Relaxed crystal structures

CoRh2Pt2 (I4/mmm), relaxed in r2SCAN:
{"group": "I4/mmm", "cell": {"a": 2.702, "c": 19.05}, "sites": [["Co", "2a", 0, 0, 0], ["Pt", "4e", 0, 0, 0.4041], ["Rh", "4e", 0, 0, 0.2024]]}

CoRh2Ir2 (I4/mmm), relaxed in r2SCAN:
{"group": "I4/mmm", "cell": {"a": 2.686, "c": 18.538}, "sites": [["Co", "2a", 0, 0, 0], ["Ir", "4e", 0, 0, 0.4051], ["Rh", "4e", 0, 0, 0.198]]}

Fe2CoAl2 (I4/mmm), relaxed in r2SCAN:
{"group": "I4/mmm", "cell": {"a": 2.926, "c": 14.078}, "sites": [["Co", "2a", 0, 0, 0], ["Al", "4e", 0, 0, 0.4024], ["Fe", "4e", 0, 0, 0.2068]]}

CoRh2Pt2 (P4/mmm), relaxed in r2SCAN:
{"group": "P4/mmm", "cell": {"a": 2.699, "c": 19.126}, "sites": [["Rh", "1a", 0, 0, 0], ["Pt", "2h", 0.5, 0.5, 0.1053], ["Co", "2g", 0, 0, 0.2017], ["Pt", "2h", 0.5, 0.5, 0.2968], ["Rh", "2g", 0, 0, 0.4029], ["Rh", "1d", 0.5, 0.5, 0.5]]}

CoRh2Ir2 (P4/nmm), relaxed in r2SCAN:
{"group": "P4/nmm", "origin": 2, "cell": {"a": 2.694, "c": 18.514}, "sites": [["Ir", "2c", 0.25, 0.25, 0.0523], ["Co", "2c", 0.25, 0.25, 0.8536], ["Rh", "2c", 0.25, 0.25, 0.2421], ["Ir", "2c", 0.25, 0.25, 0.6547], ["Rh", "2c", 0.25, 0.25, 0.447]]}

CoIr2Pd2 (R-3m), relaxed in r2SCAN:
{"group": "R-3m", "cell": {"a": 2.714, "c": 65.485}, "sites": [["Ir", "6c", 0, 0, 0.6841], ["Co", "6c", 0, 0, 0.0485], ["Pd", "6c", 0, 0, 0.7466], ["Pd", "6c", 0, 0, 0.4489], ["Ir", "6c", 0, 0, 0.1503]]}

CoIr2Pd2 (P-3m1), relaxed in r2SCAN:
{"group": "P-3m1", "cell": {"a": 2.71, "c": 21.91}, "sites": [["Ir", "2d", "1/3", "2/3", 0.0504], ["Ir", "2c", 0, 0, 0.1531], ["Co", "2d", "1/3", "2/3", 0.7533], ["Pd", "2c", 0, 0, 0.3406], ["Pd", "2d", "1/3", "2/3", 0.447]]}

CoIr2Pd2 (P-3m1), relaxed in r2SCAN:
{"group": "P-3m1", "cell": {"a": 2.711, "c": 43.799}, "sites": [["Ir", "2d", "1/3", "2/3", 0.0261], ["Co", "2c", 0, 0, 0.0726], ["Pd", "2d", "1/3", "2/3", 0.1195], ["Pd", "2d", "1/3", "2/3", 0.8272], ["Pd", "2c", 0, 0, 0.2258], ["Pd", "2d", "1/3", "2/3", 0.2789], ["Co", "2d", "1/3", "2/3", 0.6741], ["Ir", "2d", "1/3", "2/3", 0.3727], ["Ir", "2c", 0, 0, 0.4241], ["Ir", "2d", "1/3", "2/3", 0.5253]]}

Co2Ir3Pd3 (P-3m1), relaxed in r2SCAN:
{"group": "P-3m1", "cell": {"a": 2.705, "c": 17.405}, "sites": [["Ir", "1a", 0, 0, 0], ["Ir", "2d", "1/3", "2/3", 0.1294], ["Co", "2d", "1/3", "2/3", 0.7529], ["Pd", "2d", "1/3", "2/3", 0.3655], ["Pd", "1b", 0, 0, 0.5]]}

CoIr2Pd2 (R-3m), relaxed in r2SCAN:
{"group": "R-3m", "cell": {"a": 2.713, "c": 131.237}, "sites": [["Ir", "6c", 0, 0, 0.6753], ["Co", "6c", 0, 0, 0.3574], ["Pd", "6c", 0, 0, 0.7064], ["Pd", "6c", 0, 0, 0.0575], ["Pd", "6c", 0, 0, 0.4085], ["Pd", "6c", 0, 0, 0.7596], ["Co", "6c", 0, 0, 0.1086], ["Ir", "6c", 0, 0, 0.7909], ["Ir", "6c", 0, 0, 0.4747], ["Ir", "6c", 0, 0, 0.1582]]}
